Relaxed structures: Im-3m Li(110) on P63/mmc MnSb(10-10)

11 cells of Li(110) on 4 of MnSb(10-10), with [1-13] along [0001]; the film is strained by +1.3% and +0.0% in the plane and −0.2% along its normal. The learned potential PET-MAD placed the film on the substrate, for up to three pairs of terminations. DFT then relaxed up to 6 Å on each side of the interface, with the rest of the substrate held and the rest of the film rigid, and the same atoms of each slab alone.

The interface (Li55Mn32Sb32), relaxed in r2SCAN+rVV10:
119
Lattice="0 5.7632 0 -16.4986 0 0 0 0 38.4" pbc="T T F"
Sb -12.374 1.441 7.132
Sb -8.249 1.441 7.132
Sb -4.125 1.441 7.132
Sb 0 1.441 7.132
Mn -14.436 0 8.323
Mn -10.312 0 8.323
Mn -6.187 0 8.323
Mn -2.062 0 8.323
Mn -14.436 2.882 8.323
Mn -10.312 2.882 8.323
Mn -6.187 2.882 8.323
Mn -2.062 2.882 8.323
Sb -12.374 4.322 9.514
Sb -8.249 4.322 9.514
Sb -4.125 4.322 9.514
Sb 0 4.322 9.514
Sb -14.436 1.441 10.704
Sb -10.312 1.441 10.704
Sb -6.187 1.441 10.704
Sb -2.062 1.441 10.704
Mn -12.374 0 11.895
Mn -8.249 0 11.895
Mn -4.125 0 11.895
Mn 0 0 11.895
Mn -12.374 2.882 11.895
Mn -8.249 2.882 11.895
Mn -4.125 2.882 11.895
Mn 0 2.882 11.895
Sb -14.436 4.322 13.086
Sb -10.312 4.322 13.086
Sb -6.187 4.322 13.086
Sb -2.062 4.322 13.086
Sb -12.374 1.441 14.277
Sb -8.249 1.441 14.277
Sb -4.125 1.441 14.277
Sb 0 1.441 14.277
Mn -14.436 2.885 15.471
Mn -10.309 2.888 15.47
Mn -6.187 2.887 15.474
Mn -2.064 2.884 15.474
Mn -14.437 5.758 15.476
Mn -10.311 5.759 15.475
Mn -6.186 5.759 15.476
Mn -2.061 5.757 15.474
Sb -12.373 4.317 16.655
Sb -8.249 4.322 16.66
Sb -4.125 4.322 16.663
Sb 0 4.316 16.66
Sb -14.436 1.447 17.82
Sb -6.186 1.446 17.823
Sb -2.063 1.441 17.82
Sb -10.306 1.45 17.814
Mn -4.121 2.887 19.043
Mn -0.001 2.886 19.05
Mn -12.373 5.757 19.014
Mn -8.243 5.756 19.036
Mn -4.123 5.76 19.038
Mn -0.001 5.759 19.02
Mn -12.374 2.893 19.05
Mn -8.242 2.898 19.052
Sb -10.309 4.348 20.528
Sb -2.062 4.305 20.547
Li -6.185 1.448 20.6
Li -2.059 1.438 20.617
Li -14.441 1.454 20.604
Li -10.306 1.47 20.567
Sb -14.438 4.329 20.56
Sb -6.177 4.332 20.564
Li -12.373 0.047 21.815
Li -0.019 5.705 21.813
Li -8.276 0.022 21.886
Li -16.476 2.902 21.928
Li -4.137 2.895 21.891
Li -12.33 3.005 21.922
Li -8.246 2.991 21.93
Li -4.112 5.708 21.864
Li -14.707 4.47 23.729
Li -2.037 4.178 23.753
Li -5.691 4.34 23.904
Li -10.231 1.786 24.015
Li -6.795 1.515 24.116
Li -13.658 1.599 24.082
Li -0.388 1.19 24.292
Li -3.545 1.312 24.308
Li -11.605 4.773 24.261
Li -8.667 4.58 24.415
Li -6.116 0.018 26.549
Li -9.116 0.542 26.549
Li -12.116 1.066 26.549
Li -15.116 1.59 26.549
Li -1.617 2.114 26.549
Li -4.616 2.638 26.549
Li -7.616 3.162 26.549
Li -10.616 3.686 26.549
Li -13.616 4.21 26.549
Li -0.117 4.734 26.549
Li -3.116 5.258 26.549
Li -14.365 0.02 28.962
Li -0.866 0.544 28.962
Li -3.865 1.068 28.962
Li -6.865 1.592 28.962
Li -9.865 2.116 28.962
Li -12.865 2.64 28.962
Li -15.864 3.164 28.962
Li -2.366 3.688 28.962
Li -5.365 4.212 28.962
Li -8.365 4.736 28.962
Li -11.365 5.26 28.962
Li -6.114 0.022 31.321
Li -9.114 0.546 31.321
Li -12.114 1.07 31.321
Li -15.114 1.594 31.321
Li -1.615 2.118 31.321
Li -4.614 2.642 31.321
Li -7.614 3.166 31.321
Li -10.614 3.69 31.321
Li -13.614 4.214 31.321
Li -0.115 4.738 31.321
Li -3.115 5.262 31.321

The strained slab of Im-3m Li(110) alone (Li55), relaxed in r2SCAN+rVV10:
55
Lattice="0 5.7632 0 -16.4986 0 0 0 0 23.04" pbc="T T F"
Li -6.11 0.016 6.75
Li -9.11 0.54 6.75
Li -12.11 1.064 6.75
Li -15.109 1.588 6.75
Li -1.611 2.112 6.75
Li -4.61 2.636 6.75
Li -7.61 3.16 6.75
Li -10.61 3.684 6.75
Li -13.61 4.208 6.75
Li -0.111 4.732 6.75
Li -3.11 5.256 6.75
Li -14.359 0.015 9.109
Li -0.86 0.539 9.109
Li -3.86 1.063 9.109
Li -6.859 1.587 9.109
Li -9.859 2.111 9.109
Li -12.859 2.635 9.109
Li -15.859 3.159 9.109
Li -2.36 3.682 9.109
Li -5.359 4.206 9.109
Li -8.359 4.73 9.109
Li -11.359 5.254 9.109
Li -6.111 0.012 11.517
Li -9.111 0.536 11.517
Li -12.111 1.06 11.517
Li -15.111 1.583 11.517
Li -1.612 2.107 11.517
Li -4.611 2.631 11.517
Li -7.611 3.155 11.517
Li -10.611 3.679 11.517
Li -13.611 4.203 11.517
Li -0.112 4.727 11.517
Li -3.111 5.251 11.517
Li -14.36 0.014 13.93
Li -0.861 0.538 13.93
Li -3.861 1.062 13.93
Li -6.86 1.586 13.93
Li -9.86 2.11 13.93
Li -12.86 2.634 13.93
Li -15.859 3.157 13.93
Li -2.361 3.681 13.93
Li -5.36 4.205 13.93
Li -8.36 4.729 13.93
Li -11.36 5.253 13.93
Li -6.109 0.016 16.29
Li -9.109 0.54 16.29
Li -12.109 1.064 16.29
Li -15.109 1.588 16.29
Li -1.61 2.111 16.29
Li -4.609 2.635 16.29
Li -7.609 3.159 16.29
Li -10.609 3.683 16.29
Li -13.609 4.207 16.29
Li -0.11 4.731 16.29
Li -3.11 5.255 16.29
